Relaxed structures: I41/amd BaCu2O2(001) on F-43m GaAs(100)

1 cell of BaCu2O2(001) on 2 of GaAs(100), with [010] along [001]; the film is strained by −0.8% and −0.8% in the plane and +0.9% along its normal. The learned potential PET-MAD placed the film on the substrate, for up to three pairs of terminations. DFT then relaxed up to 6 Å on each side of the interface, with the rest of the substrate held and the rest of the film rigid, and the same atoms of each slab alone.

The interface (16 As, 8 Ba, 16 Cu, 16 Ga and 16 O atoms), relaxed in r2SCAN+rVV10:
72
Lattice="3.9949 3.9949 0 -3.9949 3.9949 0 0 0 56" pbc="T T F"
As -0.006 2.286 7.646
Ga -3.994 3.994 7.551
As -0.003 5.702 7.646
Ga 1.994 1.995 9.153
Ga 1.993 5.991 9.152
As -2 3.992 10.601
As 1.999 3.991 10.6
Ga 0 0 12.008
Ga 0 3.995 12.008
As 0 1.998 13.421
As 0 5.992 13.421
Ga -1.998 1.998 14.833
Ga 1.998 1.998 14.833
As -1.998 3.995 16.246
As 1.997 3.995 16.246
Ga 0 0 17.658
Ga 0 3.995 17.658
As 0 1.998 19.071
As 0 5.992 19.071
Ga -1.998 1.998 20.483
Ga 1.998 1.998 20.483
As -1.998 3.995 21.895
As 1.997 3.995 21.895
Ga 0 0.004 23.308
Ga 0 3.999 23.305
As -0.016 2.004 24.717
As 0.014 5.996 24.717
Ga 1.997 2.006 26.09
Ga -1.998 2.005 26.158
As -2.115 4.044 27.559
As 2.115 3.963 27.56
Ga -0.001 4.016 28.662
Cu 0.002 0.029 28.892
O 0.003 4.04 30.453
Ba 2.005 2.033 30.602
O -0.001 0.052 30.828
Cu -0.987 1.031 31.998
Cu -3.012 3.075 32.008
O -1.995 2.052 33.095
Ba 0.011 4.042 33.1
O 2.005 2.048 33.205
Cu 0.996 1.043 34.361
Cu 3.01 3.058 34.361
O 0.002 0.056 35.545
Ba -1.996 2.056 35.643
O 0.002 4.053 35.743
Cu 1.001 3.055 36.908
Cu -0.996 5.052 36.907
O 2 2.056 38.072
Ba 0 0.06 38.172
O -2 2.058 38.269
Cu -0.999 3.055 39.434
Cu 0.999 5.051 39.435
O 0.002 4.051 40.601
Ba 1.999 2.056 40.699
O 0.003 0.058 40.799
Cu -0.996 1.057 41.963
Cu -2.994 3.055 41.964
O -1.995 2.056 43.128
Ba 0 4.054 43.227
O 1.995 2.058 43.325
Cu 1.011 1.072 44.539
Cu 2.977 3.039 44.551
O 0.004 0.061 45.71
O 0.067 4.125 45.732
Ba -1.996 2.064 45.785
Cu 1.074 3.04 46.809
Cu -1.021 5.133 46.807
O 2.021 2.086 48.021
O -1.987 2.066 48.399
Cu -0.713 3.345 48.375
Ba 3.937 3.997 48.452

The strained slab of I41/amd BaCu2O2(001) alone (8 Ba, 16 Cu and 16 O atoms), relaxed in r2SCAN+rVV10:
40
Lattice="3.9949 3.9949 0 -3.9949 3.9949 0 0 0 32" pbc="T T F"
Ba 1.971 2.572 7.008
Cu -1.942 3.631 7.057
O -0.163 3.735 7.067
O -3.773 3.962 7.43
Cu -0.752 0.991 8.655
Cu 0.867 7.079 9.023
O 1.951 2.115 9.746
Ba -0.063 4.099 9.693
O 2.057 5.85 9.743
Cu 0.967 1.058 10.908
Cu 3.008 3.094 10.908
O -0.007 0.074 12.141
Ba -2.005 2.074 12.239
O -0.006 4.07 12.339
Cu 0.993 3.073 13.505
Cu -1.004 5.07 13.504
O 1.992 2.074 14.668
Ba -0.009 0.077 14.768
O -2.008 2.076 14.866
Cu -1.007 3.073 16.031
Cu 0.99 5.068 16.031
O -0.007 4.069 17.197
Ba 1.99 2.074 17.295
O -0.006 0.075 17.395
Cu -1.004 1.075 18.559
Cu -3.002 3.072 18.561
O -2.003 2.074 19.724
Ba -0.009 4.072 19.824
O 1.987 2.076 19.922
Cu 1.003 1.09 21.135
Cu 2.969 3.057 21.147
O -0.004 0.079 22.306
O 0.058 4.142 22.329
Ba -2.004 2.082 22.381
Cu 1.066 3.057 23.406
Cu -1.03 5.151 23.403
O 2.013 2.103 24.617
O -1.995 2.083 24.996
Cu -0.721 3.362 24.971
Ba 3.929 4.015 25.048

The interface (16 As, 8 Ba, 16 Cu, 16 Ga and 16 O atoms), relaxed in r2SCAN+rVV10:
72
Lattice="3.9949 3.9949 0 -3.9949 3.9949 0 0 0 56" pbc="T T F"
As 0.002 5.972 6.771
Ga -1.498 5.989 8.556
Ga 1.494 5.989 8.563
As -1.999 3.994 9.882
As 1.998 3.991 9.884
Ga 0 0.022 11.316
Ga -0.001 3.974 11.315
As 0 1.998 12.73
As 0 5.992 12.73
Ga -1.998 1.998 14.143
Ga 1.998 1.998 14.143
As -1.998 3.995 15.555
As 1.997 3.995 15.555
Ga 0 0 16.968
Ga 0 3.995 16.968
As 0 1.998 18.38
As 0 5.992 18.38
Ga -1.998 1.998 19.793
Ga 1.998 1.998 19.793
As -1.998 3.995 21.205
As 1.997 3.995 21.205
Ga 0 0 22.617
Ga 0 3.995 22.617
As -0.028 5.985 24.004
As 0.006 2.003 24.051
Ga 1.948 6.02 25.406
Ga -1.969 5.947 25.483
As 1.988 4.025 26.795
As -2.133 3.949 26.951
Ga -0.021 3.41 27.999
Ga -0.159 0.743 28.259
As 0.955 2.445 29.953
Cu -0.702 0.977 30.748
Ba -0.15 5.492 31.205
O 1.951 3.722 31.268
O -2.236 3.436 31.624
Cu -1.206 2.498 32.757
Cu -3.153 4.449 32.795
O -0.144 1.534 33.876
Ba 1.823 3.488 33.882
O -0.188 5.472 33.938
Cu -1.2 4.466 35.102
Cu 0.818 6.484 35.105
O -2.187 3.479 36.305
Ba -0.19 1.484 36.403
O 1.809 3.481 36.503
Cu 0.811 4.48 37.667
Cu -1.187 6.478 37.668
O -0.189 5.479 38.832
Ba -2.189 3.483 38.931
O -0.194 1.486 39.029
Cu 0.807 2.483 40.194
Cu 2.805 4.479 40.195
O 1.808 3.479 41.361
Ba -0.19 5.479 41.459
O -2.186 3.481 41.558
Cu -1.188 2.483 42.724
Cu -3.184 4.48 42.723
O -0.189 1.484 43.888
Ba 1.806 3.483 43.987
O -0.194 5.481 44.085
Cu -1.178 4.495 45.299
Cu 0.788 6.463 45.311
Ba -0.189 1.492 46.545
O -2.185 3.484 46.47
O 1.873 3.553 46.492
Cu 0.785 4.561 47.567
Cu -1.114 6.463 47.569
O -0.168 5.508 48.781
Cu 1.093 2.773 49.135
O -0.18 1.494 49.159
Ba -2.246 3.425 49.212
